Relaxed surfaces of GeSiAs4B2O13 (P1)

Miller indices refer to the conventional cell with roughly a = 9.7 Å, b = 9.7 Å, c = 4.6 Å, alpha = 90.0°, beta = 90.0°, gamma = 66.1°. A slab's termination, or an adsorbate's site, needn't be the most stable one. Unless it was free, the lattice is the bulk crystal's, which may come from another functional.

A (1-10) slab (16 As, 8 B, 4 Ge, 52 O and 4 Si atoms), relaxed in r2SCAN with the first 18 atoms held:
84
Lattice="9.1432 0 0 -0.459 16.0445 0 0 0 24.6228" pbc="T T F"
O -0.023 14.096 10.395
O 4.549 14.096 10.395
O 1.082 0.873 10.646
O 5.654 0.873 10.646
Ge 3.922 15.71 10.723
Ge 8.494 15.71 10.723
O 3.229 15.729 12.311
O 7.801 15.729 12.311
O 3.09 4.678 13.802
O 7.662 4.678 13.802
Si 3.878 15.634 13.793
Si 8.45 15.634 13.793
O 0.992 0.656 13.867
O 5.564 0.656 13.867
As 0.149 5.342 14.067
As 4.72 5.342 14.067
O -0.161 14.114 14.063
O 4.41 14.114 14.063
O 6.961 8.189 8.214
O 4.023 8.44 8.238
O 0.706 8.637 8.296
O 2.608 10.502 8.726
As 4.462 13.261 8.828
As -0.197 13.365 8.77
O 8.782 6.32 8.876
Si 5.452 7.931 8.898
Si 8.471 7.934 8.89
O 7.266 12.788 8.913
O 5.323 6.307 9.046
B 1.977 11.704 8.956
O 2.732 12.836 8.993
As 1.955 1.147 9.116
As 6.547 1.087 9.116
As 2.404 8.829 9.137
O 0.624 11.803 9.113
O 7.351 15.921 9.401
O 2.805 16.033 9.402
O 0.966 4.055 9.504
O 5.221 11.776 9.498
B 6.596 11.75 9.519
O 2.848 2.604 9.645
B 2.328 3.871 9.643
O 7.54 2.448 9.705
O 5.607 3.803 9.775
O 3.14 4.968 9.774
B 6.956 3.645 9.999
O 7.287 10.725 10.083
As 0.125 5.411 10.318
As 4.8 5.279 10.377
O 5.554 8.622 10.387
O 8.275 8.368 10.473
O 7.676 4.662 10.566
As 6.971 9.366 11.18
As 1.675 8.992 14.175
B 6.905 3.644 14.303
B 2.335 3.653 14.32
O 2.868 2.423 14.537
O 7.454 2.419 14.526
O 5.561 3.836 14.542
O 3.003 7.849 14.54
O 0.994 3.866 14.589
O 7.199 8.008 14.594
O 2.508 10.435 14.775
O 0.503 11.71 14.913
B 1.871 11.622 15.028
O 2.802 15.926 14.985
O 7.376 15.928 14.986
As 1.973 1.061 15.281
As 6.552 1.067 15.277
O 5.031 11.748 15.252
O 7.157 12.748 15.299
B 6.389 11.633 15.407
O 2.554 12.742 15.417
As -0.277 13.191 15.566
As 4.229 13.3 15.641
O -0.143 5.968 15.738
O 0.744 8.679 15.664
O 6.963 10.419 15.683
O 4.452 5.886 15.768
Ge 8.492 7.643 15.802
As 6.194 8.829 15.844
Ge 3.536 7.338 16.152
O 7.362 8.181 17.059
O 3.197 7.875 17.647

A (1-10) slab (8 As, 4 B, 2 Ge, 26 O and 2 Si atoms), relaxed in r2SCAN with the first 15 atoms held:
42
Lattice="4.5716 0 0 -0.459 16.0445 0 0 0 23.0347" pbc="T T F"
O 2.94 10.633 9.164
O 1.044 12.042 9.153
O 2.782 15.962 9.407
O 3.316 8.094 9.621
O 2.957 2.518 9.702
O 1.044 3.907 9.657
B 2.406 3.766 9.808
As 2.039 9.289 9.912
O 3.142 4.881 10.079
As 0.264 5.405 10.239
O -0.023 14.096 10.395
O 1.082 0.873 10.646
Ge 3.922 15.71 10.723
O 3.229 15.729 12.311
Si 3.878 15.634 13.793
O 3.73 7.883 6.938
Si -0.198 7.813 8.382
O 1.022 8.896 8.539
O 3.144 12.899 8.457
O 0.386 6.309 8.747
As 0.204 13.551 8.691
B 2.39 11.86 8.93
As 1.981 1.136 9.12
O 0.975 0.675 13.896
As 0.115 5.244 13.894
O 2.988 4.727 14.001
O -0.137 14.125 14.091
As 1.782 9.277 14.216
B 2.266 3.624 14.377
O 3.029 8.037 14.366
O 0.898 3.756 14.493
O 2.853 2.423 14.629
O 2.777 10.567 14.946
O 2.787 15.902 14.981
O 0.872 11.945 15.139
As 1.965 1.033 15.314
B 2.224 11.77 15.304
O 0.214 6.142 15.428
O 0.873 8.877 15.701
As 0.048 13.425 15.713
Ge 4.084 7.735 15.798
O 2.976 12.764 15.865
